Relaxed structures: C2/m CuAl(001) on C2/c Pd5B2(11-1)

4 cells of CuAl(001) on 2 of Pd5B2(11-1), with [010] along [112]; the film is strained by +4.0% and −4.8% in the plane and +0.9% along its normal. The learned potential PET-MAD placed the film on the substrate, for up to three pairs of terminations. DFT then relaxed up to 6 Å on each side of the interface, with the rest of the substrate held and the rest of the film rigid, and the same atoms of each slab alone.

The interface (60 Al, 32 B, 60 Cu and 80 Pd atoms), relaxed in r2SCAN+rVV10:
232
Lattice="-4.446 6.9812 0 -9.299 -6.9812 0 0 0 43.2" pbc="T T F"
Pd -11.782 -1.478 6.652
Pd -4.91 -1.478 6.652
Pd -9.152 -6.321 6.905
Pd -6.725 0.66 6.905
Pd -9.911 -3.451 7.125
Pd -7.484 3.53 7.125
B -5.671 -3.406 7.278
Pd -9.383 1.505 7.271
Pd -2.511 1.505 7.271
B -3.245 3.575 7.278
B -11.252 0.448 7.499
B -4.38 0.447 7.499
Pd -7.373 -4.503 7.752
Pd -4.946 2.478 7.752
Pd -7.29 -1.821 8.056
Pd -4.864 5.161 8.056
B -7.942 0.284 8.506
B -1.069 0.284 8.506
Pd -9.782 -0.914 8.563
Pd -2.909 -0.914 8.563
B -8.883 -3.004 8.832
B -6.456 3.977 8.832
Pd -11.78 -2.896 9.093
Pd -4.907 -2.896 9.093
Pd -12.298 -0.042 9.215
Pd -5.425 -0.042 9.215
Pd -9.712 -4.922 9.499
Pd -7.285 2.059 9.499
Pd -9.983 1.417 10.069
Pd -3.111 1.417 10.069
Pd -7.383 -3.453 10.373
Pd -4.957 3.529 10.373
Pd -7.9 -0.494 10.59
Pd -1.028 -0.494 10.59
B -10.8 -0.511 10.665
B -3.928 -0.511 10.665
Pd -9.838 -2.525 10.941
Pd -7.412 4.456 10.941
B -9.379 3.232 11.027
B -2.506 3.232 11.027
Pd -12.373 -1.678 11.515
Pd -5.501 -1.678 11.515
Pd -7.925 -5.877 11.684
Pd -5.498 1.104 11.684
Pd -10.423 -4.994 12.225
B -8.458 -3.836 12.174
Pd -7.996 1.987 12.225
B -6.032 3.145 12.174
Pd -9.957 -0.059 12.541
B -7.074 -0.068 12.519
Pd -3.085 -0.059 12.541
B -0.201 -0.068 12.519
Pd -6.054 -4.12 12.754
Pd -3.627 2.861 12.754
Pd -7.88 -2.005 13.078
Pd -5.454 4.976 13.078
Pd -10.606 -2.634 13.677
Pd -3.733 -2.634 13.677
Pd -12.432 -0.519 14
Pd -5.56 -0.519 14
Pd -8.529 -4.58 14.213
B -8.986 2.41 14.236
Pd -6.102 2.401 14.213
B -2.113 2.41 14.236
Pd -8.063 0.355 14.53
Pd -1.19 0.355 14.53
B -10.028 -0.803 14.58
B -3.155 -0.803 14.58
Pd -10.555 1.226 15.092
Pd -3.685 1.217 15.056
Pd -3.719 3.993 15.243
Pd -6.12 -2.995 15.278
B -6.697 -0.933 15.726
B -4.26 6.06 15.722
Pd -8.621 -2.066 15.764
Pd -6.233 4.878 15.78
Pd -10.613 -4.127 16.141
B -7.749 -4.097 16.117
B -5.305 2.857 16.113
Pd -8.186 2.809 16.19
Pd -4.259 -1.26 16.396
Pd -11.129 -1.243 16.383
Pd -6.079 0.891 16.638
Pd -8.535 -6.063 16.668
Pd -1.971 0.247 17.246
Pd -8.886 0.189 17.355
Pd -6.231 -4.618 17.634
Pd -3.775 2.323 17.598
Pd -6.695 -1.724 17.72
Pd -4.314 5.189 17.668
B -2.799 -1.617 17.929
Pd -8.743 -3.551 18.067
B -9.76 -1.574 18.05
Pd -6.226 3.313 18.122
B -8.472 2.079 18.202
B -1.622 2.145 18.159
Pd -11.267 -2.829 18.804
Pd -4.216 -2.928 18.885
Pd -11.52 -0.084 18.919
Pd -4.454 -0.188 18.98
Pd -9.434 -5.813 19.338
B -7.469 -4.961 19.299
Pd -6.918 0.924 19.257
B -4.903 2.03 19.296
B -4.049 5.907 19.497
B -6.412 -1.082 19.637
Pd -1.801 -0.993 19.706
Pd -8.673 -1.309 19.942
Pd -6.594 -3.206 20.131
Pd -9.572 1.512 20.075
Pd -2.724 1.69 20.081
Pd -4.458 3.957 20.473
Cu -8.84 -3.904 20.947
Cu -5.08 -1.476 21.18
Cu -10.871 -0.746 21.223
Cu -5.131 1.201 21.162
Cu -7.352 4.356 21.162
Cu -11.11 -3.207 21.288
Cu -13.194 -0.249 21.3
Cu -7.431 1.962 21.405
Al -11.549 1.565 22.005
Al -3.314 -0.169 22.107
Al -1.075 1.434 22.104
Al -7.006 -0.327 22.18
Al -9.291 3.2 22.253
Al -9.255 -1.967 22.506
Cu -9.266 0.611 22.529
Cu -5.678 5.737 22.503
Cu -7.046 -2.845 22.58
Cu -3.401 2.302 22.562
Al -5.666 3.218 22.61
Al -3.432 4.841 22.762
Cu -8.68 -4.249 23.632
Cu -5.33 -1.59 23.701
Cu -13.306 0.159 23.738
Cu -5.159 0.974 23.677
Cu -7.434 4.558 23.692
Cu -11.002 -3.468 23.8
Cu -10.917 -0.667 23.79
Cu -7.581 1.87 23.799
Al -3.419 2.392 25.043
Al -5.599 5.807 25.016
Al -6.941 -2.832 25.053
Al -9.138 0.603 25.069
Al -3.806 -0.514 25.167
Al -11.787 1.265 25.165
Al -9.61 -2.315 25.267
Al -6.122 2.913 25.296
Al -10.067 -5.249 25.422
Al -6.527 0.007 25.446
Al -8.795 3.53 25.426
Al -12.286 -1.693 25.515
Cu -8.152 -1.206 26.722
Cu -2.391 0.539 26.722
Cu -10.375 2.284 26.722
Cu -4.614 4.029 26.722
Cu -8.315 -3.897 26.783
Cu -10.538 -0.407 26.783
Cu -4.777 1.339 26.783
Cu -7 4.829 26.783
Al -6.503 -2.524 28.048
Al -8.726 0.966 28.048
Al -2.965 2.712 28.048
Al -5.188 6.202 28.048
Cu -10.023 -5.181 28.068
Al -10 -2.602 28.091
Cu -12.246 -1.69 28.068
Al -4.239 -0.856 28.091
Cu -6.485 0.055 28.068
Al -12.223 0.889 28.091
Al -6.462 2.634 28.091
Cu -8.708 3.546 28.068
Cu -8.353 -3.919 29.411
Cu -8.19 -1.23 29.355
Cu -10.576 -0.429 29.411
Cu -2.429 0.515 29.355
Cu -4.815 1.317 29.411
Cu -10.413 2.261 29.355
Cu -4.652 4.006 29.355
Cu -7.038 4.807 29.411
Al -9.969 -5.169 30.691
Al -12.192 -1.679 30.691
Al -6.431 0.067 30.691
Al -8.654 3.557 30.691
Al -6.891 -2.834 30.898
Al -9.114 0.657 30.898
Al -3.353 2.402 30.898
Al -5.576 5.893 30.898
Al -9.574 -2.239 31.109
Al -3.813 -0.494 31.109
Al -11.797 1.251 31.109
Al -6.036 2.996 31.109
Cu -11.186 -3.495 32.382
Cu -5.425 -1.75 32.382
Cu -7.805 -0.961 32.396
Cu -13.409 -0.005 32.382
Cu -2.044 0.784 32.396
Cu -7.648 1.741 32.382
Cu -10.028 2.529 32.396
Cu -4.267 4.274 32.396
Al -9.525 -4.815 33.698
Al -7.243 -3.149 33.733
Cu -9.492 -2.235 33.671
Al -11.749 -1.325 33.698
Cu -3.731 -0.49 33.671
Al -9.466 0.341 33.733
Al -5.988 0.421 33.698
Cu -11.715 1.255 33.671
Al -3.705 2.087 33.733
Cu -5.954 3 33.671
Al -8.211 3.911 33.698
Al -5.928 5.577 33.733
Cu -11.199 -3.491 35.017
Cu -5.438 -1.745 35.017
Cu -7.79 -0.981 35.042
Cu -13.422 0 35.017
Cu -2.029 0.764 35.042
Cu -7.661 1.745 35.017
Cu -10.013 2.51 35.042
Cu -4.252 4.255 35.042
Al -9.497 -2.236 36.289
Al -3.736 -0.491 36.289
Al -11.721 1.254 36.289
Al -5.959 3 36.289
Al -9.828 -4.998 36.601
Al -6.929 -2.946 36.608
Al -12.051 -1.507 36.601
Al -6.29 0.238 36.601
Al -9.152 0.544 36.608
Al -3.391 2.289 36.608
Al -8.513 3.729 36.601
Al -5.614 5.78 36.608

The strained slab of C2/m CuAl(001) alone (60 Al and 60 Cu atoms), relaxed in r2SCAN+rVV10:
120
Lattice="-4.446 6.9812 0 -9.299 -6.9812 0 0 0 28.8" pbc="T T F"
Cu -8.793 -4.251 6.728
Cu -10.994 -3.298 6.741
Cu -5.233 -1.553 6.742
Cu -11.016 -0.76 6.728
Cu -13.217 0.192 6.742
Cu -5.255 0.985 6.729
Cu -7.456 1.938 6.741
Cu -7.478 4.476 6.728
Al -9.215 -1.98 7.789
Al -7.009 -0.325 7.832
Al -3.454 -0.234 7.791
Al -1.248 1.42 7.833
Al -11.438 1.511 7.79
Al -9.232 3.165 7.832
Al -5.676 3.256 7.789
Al -3.471 4.91 7.832
Cu -7.009 -2.904 7.96
Cu -9.232 0.587 7.959
Cu -3.471 2.332 7.959
Cu -5.694 5.822 7.959
Cu -8.673 -4.184 9.263
Cu -11.085 -3.386 9.261
Cu -5.324 -1.641 9.26
Cu -10.896 -0.693 9.262
Cu -13.308 0.104 9.261
Cu -5.134 1.052 9.263
Cu -7.547 1.849 9.261
Cu -7.358 4.543 9.262
Al -6.923 -2.865 10.537
Al -9.146 0.625 10.537
Al -3.385 2.37 10.537
Al -5.608 5.861 10.537
Al -9.583 -2.289 10.682
Al -3.822 -0.545 10.683
Al -11.806 1.201 10.682
Al -6.045 2.947 10.682
Al -10.086 -5.247 10.904
Al -12.31 -1.757 10.903
Al -6.549 -0.011 10.903
Al -8.771 3.479 10.903
Cu -8.313 -3.916 12.248
Cu -8.15 -1.225 12.187
Cu -10.536 -0.425 12.248
Cu -2.389 0.52 12.187
Cu -4.775 1.32 12.248
Cu -10.373 2.266 12.187
Cu -4.612 4.011 12.187
Cu -6.998 4.811 12.248
Cu -10.021 -5.199 13.533
Al -6.501 -2.543 13.513
Cu -12.244 -1.708 13.533
Cu -6.483 0.037 13.533
Al -8.724 0.948 13.513
Al -2.963 2.693 13.513
Cu -8.706 3.527 13.533
Al -5.186 6.184 13.513
Al -9.998 -2.62 13.555
Al -4.237 -0.874 13.555
Al -12.221 0.871 13.555
Al -6.46 2.616 13.555
Cu -8.188 -1.248 14.819
Cu -2.427 0.497 14.819
Cu -10.411 2.242 14.819
Cu -4.65 3.988 14.819
Cu -8.351 -3.938 14.876
Cu -10.574 -0.447 14.876
Cu -4.813 1.298 14.876
Cu -7.036 4.789 14.876
Al -9.967 -5.188 16.156
Al -12.19 -1.697 16.156
Al -6.429 0.048 16.156
Al -8.652 3.539 16.156
Al -6.889 -2.852 16.362
Al -9.112 0.639 16.362
Al -3.351 2.384 16.362
Al -5.574 5.875 16.362
Al -9.571 -2.258 16.574
Al -3.81 -0.512 16.574
Al -11.794 1.233 16.574
Al -6.033 2.978 16.574
Cu -11.184 -3.514 17.846
Cu -5.423 -1.768 17.846
Cu -13.407 -0.023 17.846
Cu -7.646 1.722 17.846
Cu -7.802 -0.98 17.861
Cu -2.041 0.765 17.861
Cu -10.025 2.511 17.861
Cu -4.264 4.256 17.861
Cu -9.489 -2.254 19.136
Cu -3.728 -0.509 19.136
Cu -11.712 1.237 19.136
Cu -5.951 2.982 19.136
Al -9.523 -4.833 19.162
Al -7.24 -3.168 19.198
Al -11.746 -1.343 19.162
Al -9.463 0.323 19.198
Al -5.985 0.402 19.162
Al -3.702 2.068 19.198
Al -8.208 3.893 19.162
Al -5.925 5.559 19.198
Cu -11.196 -3.509 20.481
Cu -5.435 -1.764 20.481
Cu -7.788 -0.999 20.507
Cu -13.419 -0.018 20.481
Cu -2.027 0.746 20.507
Cu -7.658 1.727 20.481
Cu -10.011 2.491 20.507
Cu -4.25 4.237 20.507
Al -9.495 -2.254 21.754
Al -3.734 -0.509 21.754
Al -11.718 1.236 21.754
Al -5.957 2.981 21.754
Al -9.826 -5.016 22.066
Al -6.927 -2.965 22.073
Al -12.049 -1.525 22.066
Al -6.288 0.22 22.066
Al -9.15 0.526 22.073
Al -3.389 2.271 22.073
Al -8.511 3.71 22.066
Al -5.612 5.762 22.073
